Relaxed surfaces of Zr4Ir7Ge6 (Im-3m)

Miller indices refer to the conventional cell with roughly a = 8.2 Å. A slab's termination, or an adsorbate's site, needn't be the most stable one. Unless it was free, the lattice is the bulk crystal's, which may come from another functional.

A (111) slab with N added as an adsorbate (48 Ge, 56 Ir, 1 N and 32 Zr atoms), relaxed in RPBE with the first 95 atoms held:
137
Lattice="11.7052 0 0 0 20.2739 0 0 0 24.5572" pbc="T T F"
Ge 1.876 5.686 7.021
Ge 9.83 5.686 7.021
Ge 0 8.939 6.998
Ge 3.974 15.801 7.022
Ge 7.731 15.801 7.022
Ge 5.853 19.048 7.044
Ir 0 20.267 7.138
Ge 2.056 1.198 7.4
Ge 9.649 1.198 7.4
Ge 0 17.884 7.403
Ir 4.5 0.794 7.546
Ir 7.205 0.794 7.546
Zr 5.853 3.388 7.544
Ir 2.946 3.517 7.545
Ir 8.759 3.517 7.545
Ge 5.853 7.926 7.501
Ge 3.927 11.237 7.501
Ge 7.778 11.237 7.501
Zr 0 13.508 7.544
Ir 1.565 15.96 7.544
Ir 10.14 15.96 7.544
Zr 0 3.259 7.602
Ir 4.316 5.873 7.554
Ir 7.389 5.873 7.554
Zr 2.918 8.446 7.617
Zr 8.788 8.446 7.617
Ir 1.373 10.944 7.554
Ir 10.332 10.944 7.554
Zr 5.853 13.518 7.623
Ir 2.923 13.595 7.553
Ir 8.782 13.595 7.553
Zr 2.81 18.652 7.604
Zr 8.895 18.652 7.604
Ir 0 6.774 8.719
Ir 5.853 16.877 8.666
Ge 4.015 2.318 9.528
Ge 7.691 2.318 9.528
Ge 5.853 5.501 9.528
Ge 1.838 12.455 9.528
Ge 9.867 12.455 9.528
Ge 0 15.638 9.528
Zr 0 0 9.834
Ir 2.926 0 9.834
Zr 5.853 0 9.834
Ir 8.779 0 9.834
Ir 1.463 2.534 9.834
Ir 10.242 2.534 9.834
Zr 2.926 5.068 9.834
Zr 8.779 5.068 9.834
Ir 4.389 7.603 9.834
Ir 7.316 7.603 9.834
Zr 0 10.137 9.834
Ir 2.926 10.137 9.834
Zr 5.853 10.137 9.834
Ir 8.779 10.137 9.834
Ir 4.389 12.671 9.834
Ir 7.316 12.671 9.834
Zr 2.926 15.205 9.834
Zr 8.779 15.205 9.834
Ir 1.463 17.74 9.834
Ir 10.242 17.74 9.834
Ge 0 4.636 10.14
Ge 1.838 7.819 10.14
Ge 9.867 7.819 10.14
Ge 5.853 14.773 10.14
Ge 4.015 17.956 10.14
Ge 7.691 17.956 10.14
Ir 5.853 3.379 11.029
Ir 0 13.516 11.029
Ge 0 2.122 11.917
Ge 4.015 9.076 11.917
Ge 7.691 9.076 11.917
Ge 5.853 12.259 11.917
Ge 1.838 19.213 11.917
Ge 9.867 19.213 11.917
Zr 2.926 1.689 12.223
Zr 8.779 1.689 12.223
Ir 1.463 4.224 12.223
Ir 10.242 4.224 12.223
Zr 0 6.758 12.223
Ir 2.926 6.758 12.223
Zr 5.853 6.758 12.223
Ir 8.779 6.758 12.223
Ir 1.463 9.292 12.223
Ir 10.242 9.292 12.223
Zr 2.926 11.826 12.223
Zr 8.779 11.826 12.223
Ir 4.389 14.361 12.223
Ir 7.316 14.361 12.223
Zr 0 16.895 12.223
Ir 2.926 16.895 12.223
Zr 5.853 16.895 12.223
Ir 8.779 16.895 12.223
Ir 4.389 19.429 12.223
Ir 7.316 19.429 12.223
Ge 5.853 1.222 12.499
Ge 3.976 4.463 12.494
Ge 7.729 4.46 12.496
Ge 11.7 11.362 12.536
Ge 1.849 14.587 12.528
Ge 9.843 14.591 12.523
Ir 5.866 10.117 13.308
Ir 0.006 0.019 13.39
Zr 0.003 3.391 14.438
Zr 5.851 3.392 14.442
Zr 2.963 8.509 14.448
Zr 8.718 8.454 14.428
Zr 3.023 18.555 14.447
Ir 4.291 0.937 14.506
Ir 7.415 0.935 14.505
Ir 2.938 3.304 14.491
Ir 8.773 3.307 14.496
Ir 4.477 5.944 14.498
Ir 7.223 5.947 14.495
Ge 0.018 8.941 14.508
Ir 1.522 11.024 14.538
Ir 10.124 10.983 14.5
Ir 2.898 13.387 14.545
Ir 8.769 13.371 14.512
Zr 5.807 13.588 14.458
Ir 1.345 16.138 14.494
Ir 10.328 16.127 14.515
Zr 8.642 18.514 14.456
Ge 1.929 5.66 14.563
Ge 9.78 5.666 14.563
Zr 11.645 13.541 14.649
Ge 3.804 15.716 14.572
Ge 7.884 15.687 14.643
Ge 5.849 19.287 14.671
Ir 5.845 16.906 14.93
Ge 1.881 1.105 15.037
Ge 9.822 1.101 15.028
Ge 7.682 11.21 15.02
Ge 11.685 18.142 15.013
Ge 5.845 7.956 15.066
Ge 4.079 11.157 15.142
N 1.442 12.638 15.716

A (111) slab with N added as an adsorbate (48 Ge, 56 Ir, 1 N and 32 Zr atoms), relaxed in RPBE with the first 95 atoms held:
137
Lattice="11.7052 0 0 0 20.2739 0 0 0 24.5572" pbc="T T F"
Ge 1.876 5.686 7.021
Ge 9.83 5.686 7.021
Ge 0 8.939 6.998
Ge 3.974 15.801 7.022
Ge 7.731 15.801 7.022
Ge 5.853 19.048 7.044
Ir 0 20.267 7.138
Ge 2.056 1.198 7.4
Ge 9.649 1.198 7.4
Ge 0 17.884 7.403
Ir 4.5 0.794 7.546
Ir 7.205 0.794 7.546
Zr 5.853 3.388 7.544
Ir 2.946 3.517 7.545
Ir 8.759 3.517 7.545
Ge 5.853 7.926 7.501
Ge 3.927 11.237 7.501
Ge 7.778 11.237 7.501
Zr 0 13.508 7.544
Ir 1.565 15.96 7.544
Ir 10.14 15.96 7.544
Zr 0 3.259 7.602
Ir 4.316 5.873 7.554
Ir 7.389 5.873 7.554
Zr 2.918 8.446 7.617
Zr 8.788 8.446 7.617
Ir 1.373 10.944 7.554
Ir 10.332 10.944 7.554
Zr 5.853 13.518 7.623
Ir 2.923 13.595 7.553
Ir 8.782 13.595 7.553
Zr 2.81 18.652 7.604
Zr 8.895 18.652 7.604
Ir 0 6.774 8.719
Ir 5.853 16.877 8.666
Ge 4.015 2.318 9.528
Ge 7.691 2.318 9.528
Ge 5.853 5.501 9.528
Ge 1.838 12.455 9.528
Ge 9.867 12.455 9.528
Ge 0 15.638 9.528
Zr 0 0 9.834
Ir 2.926 0 9.834
Zr 5.853 0 9.834
Ir 8.779 0 9.834
Ir 1.463 2.534 9.834
Ir 10.242 2.534 9.834
Zr 2.926 5.068 9.834
Zr 8.779 5.068 9.834
Ir 4.389 7.603 9.834
Ir 7.316 7.603 9.834
Zr 0 10.137 9.834
Ir 2.926 10.137 9.834
Zr 5.853 10.137 9.834
Ir 8.779 10.137 9.834
Ir 4.389 12.671 9.834
Ir 7.316 12.671 9.834
Zr 2.926 15.205 9.834
Zr 8.779 15.205 9.834
Ir 1.463 17.74 9.834
Ir 10.242 17.74 9.834
Ge 0 4.636 10.14
Ge 1.838 7.819 10.14
Ge 9.867 7.819 10.14
Ge 5.853 14.773 10.14
Ge 4.015 17.956 10.14
Ge 7.691 17.956 10.14
Ir 5.853 3.379 11.029
Ir 0 13.516 11.029
Ge 0 2.122 11.917
Ge 4.015 9.076 11.917
Ge 7.691 9.076 11.917
Ge 5.853 12.259 11.917
Ge 1.838 19.213 11.917
Ge 9.867 19.213 11.917
Zr 2.926 1.689 12.223
Zr 8.779 1.689 12.223
Ir 1.463 4.224 12.223
Ir 10.242 4.224 12.223
Zr 0 6.758 12.223
Ir 2.926 6.758 12.223
Zr 5.853 6.758 12.223
Ir 8.779 6.758 12.223
Ir 1.463 9.292 12.223
Ir 10.242 9.292 12.223
Zr 2.926 11.826 12.223
Zr 8.779 11.826 12.223
Ir 4.389 14.361 12.223
Ir 7.316 14.361 12.223
Zr 0 16.895 12.223
Ir 2.926 16.895 12.223
Zr 5.853 16.895 12.223
Ir 8.779 16.895 12.223
Ir 4.389 19.429 12.223
Ir 7.316 19.429 12.223
Ge 5.853 1.22 12.497
Ge 3.977 4.458 12.493
Ge 7.728 4.458 12.493
Ge 0 11.359 12.459
Ge 1.859 14.597 12.517
Ge 9.846 14.597 12.517
Ir 5.853 10.092 13.314
Ir 0 0.027 13.387
Zr 0 3.372 14.44
Zr 5.853 3.378 14.442
Zr 3.007 8.439 14.441
Zr 8.698 8.439 14.441
Ge 0 8.739 14.41
Zr 5.853 13.656 14.437
Ir 4.294 0.929 14.507
Ir 7.411 0.929 14.507
Ir 2.941 3.298 14.492
Ir 8.764 3.298 14.492
Ir 4.482 5.933 14.494
Ir 7.223 5.933 14.494
Ir 1.393 10.955 14.547
Ir 10.312 10.955 14.547
Ir 2.952 13.351 14.488
Ir 8.753 13.351 14.488
Ir 1.357 16.138 14.511
Ir 10.349 16.138 14.511
Zr 3.037 18.533 14.454
Zr 8.668 18.533 14.454
Ge 1.929 5.642 14.581
Ge 9.776 5.642 14.581
Zr 0 13.564 14.568
Ge 3.785 15.692 14.68
Ge 7.92 15.692 14.68
Ge 5.853 19.272 14.661
Ir 5.853 16.885 14.913
Ge 1.885 1.1 15.037
Ge 9.821 1.1 15.037
Ge 3.92 11.166 15.041
Ge 7.785 11.166 15.041
Ge 0 18.154 15.02
Ge 5.853 7.947 15.081
N 0 11.905 15.722

A (111) slab (48 Ge, 56 Ir and 32 Zr atoms), relaxed in RPBE with the first 95 atoms held:
136
Lattice="11.7052 0 0 0 20.2739 0 0 0 24.5572" pbc="T T F"
Ge 1.876 5.686 7.021
Ge 9.83 5.686 7.021
Ge 0 8.939 6.998
Ge 3.974 15.801 7.022
Ge 7.731 15.801 7.022
Ge 5.853 19.048 7.044
Ir 0 20.267 7.138
Ge 2.056 1.198 7.4
Ge 9.649 1.198 7.4
Ge 0 17.884 7.403
Ir 4.5 0.794 7.546
Ir 7.205 0.794 7.546
Zr 5.853 3.388 7.544
Ir 2.946 3.517 7.545
Ir 8.759 3.517 7.545
Ge 5.853 7.926 7.501
Ge 3.927 11.237 7.501
Ge 7.778 11.237 7.501
Zr 0 13.508 7.544
Ir 1.565 15.96 7.544
Ir 10.14 15.96 7.544
Zr 0 3.259 7.602
Ir 4.316 5.873 7.554
Ir 7.389 5.873 7.554
Zr 2.918 8.446 7.617
Zr 8.788 8.446 7.617
Ir 1.373 10.944 7.554
Ir 10.332 10.944 7.554
Zr 5.853 13.518 7.623
Ir 2.923 13.595 7.553
Ir 8.782 13.595 7.553
Zr 2.81 18.652 7.604
Zr 8.895 18.652 7.604
Ir 0 6.774 8.719
Ir 5.853 16.877 8.666
Ge 4.015 2.318 9.528
Ge 7.691 2.318 9.528
Ge 5.853 5.501 9.528
Ge 1.838 12.455 9.528
Ge 9.867 12.455 9.528
Ge 0 15.638 9.528
Zr 0 0 9.834
Ir 2.926 0 9.834
Zr 5.853 0 9.834
Ir 8.779 0 9.834
Ir 1.463 2.534 9.834
Ir 10.242 2.534 9.834
Zr 2.926 5.068 9.834
Zr 8.779 5.068 9.834
Ir 4.389 7.603 9.834
Ir 7.316 7.603 9.834
Zr 0 10.137 9.834
Ir 2.926 10.137 9.834
Zr 5.853 10.137 9.834
Ir 8.779 10.137 9.834
Ir 4.389 12.671 9.834
Ir 7.316 12.671 9.834
Zr 2.926 15.205 9.834
Zr 8.779 15.205 9.834
Ir 1.463 17.74 9.834
Ir 10.242 17.74 9.834
Ge 0 4.636 10.14
Ge 1.838 7.819 10.14
Ge 9.867 7.819 10.14
Ge 5.853 14.773 10.14
Ge 4.015 17.956 10.14
Ge 7.691 17.956 10.14
Ir 5.853 3.379 11.029
Ir 0 13.516 11.029
Ge 0 2.122 11.917
Ge 4.015 9.076 11.917
Ge 7.691 9.076 11.917
Ge 5.853 12.259 11.917
Ge 1.838 19.213 11.917
Ge 9.867 19.213 11.917
Zr 2.926 1.689 12.223
Zr 8.779 1.689 12.223
Ir 1.463 4.224 12.223
Ir 10.242 4.224 12.223
Zr 0 6.758 12.223
Ir 2.926 6.758 12.223
Zr 5.853 6.758 12.223
Ir 8.779 6.758 12.223
Ir 1.463 9.292 12.223
Ir 10.242 9.292 12.223
Zr 2.926 11.826 12.223
Zr 8.779 11.826 12.223
Ir 4.389 14.361 12.223
Ir 7.316 14.361 12.223
Zr 0 16.895 12.223
Ir 2.926 16.895 12.223
Zr 5.853 16.895 12.223
Ir 8.779 16.895 12.223
Ir 4.389 19.429 12.223
Ir 7.316 19.429 12.223
Ge 5.853 1.223 12.498
Ge 3.977 4.46 12.495
Ge 7.728 4.46 12.496
Ge 0 11.35 12.499
Ge 1.867 14.597 12.502
Ge 9.837 14.597 12.502
Ir 5.854 10.12 13.335
Ir 0.002 0.018 13.391
Zr 0.001 3.375 14.436
Zr 5.853 3.389 14.442
Zr 2.939 8.452 14.441
Zr 8.767 8.453 14.441
Zr 11.703 13.504 14.447
Ir 4.289 0.938 14.504
Ir 7.416 0.935 14.504
Ir 2.935 3.304 14.494
Ir 8.773 3.303 14.495
Ir 4.48 5.946 14.493
Ir 7.227 5.947 14.494
Ir 1.532 11.025 14.495
Ir 10.173 11.023 14.495
Ir 2.904 13.382 14.505
Ir 8.803 13.38 14.504
Zr 5.847 13.63 14.457
Ir 1.351 16.095 14.504
Ir 10.35 16.096 14.505
Zr 3.033 18.524 14.453
Zr 8.661 18.515 14.455
Ge 1.927 5.658 14.564
Ge 9.78 5.658 14.563
Ge 0.002 8.969 14.567
Ge 3.794 15.7 14.665
Ge 7.906 15.693 14.664
Ge 5.85 19.286 14.654
Ir 5.853 16.904 14.922
Ge 1.883 1.099 15.035
Ge 9.822 1.097 15.032
Ge 3.97 11.212 15.041
Ge 7.731 11.212 15.036
Ge 11.704 18.115 15.012
Ge 5.853 7.95 15.062
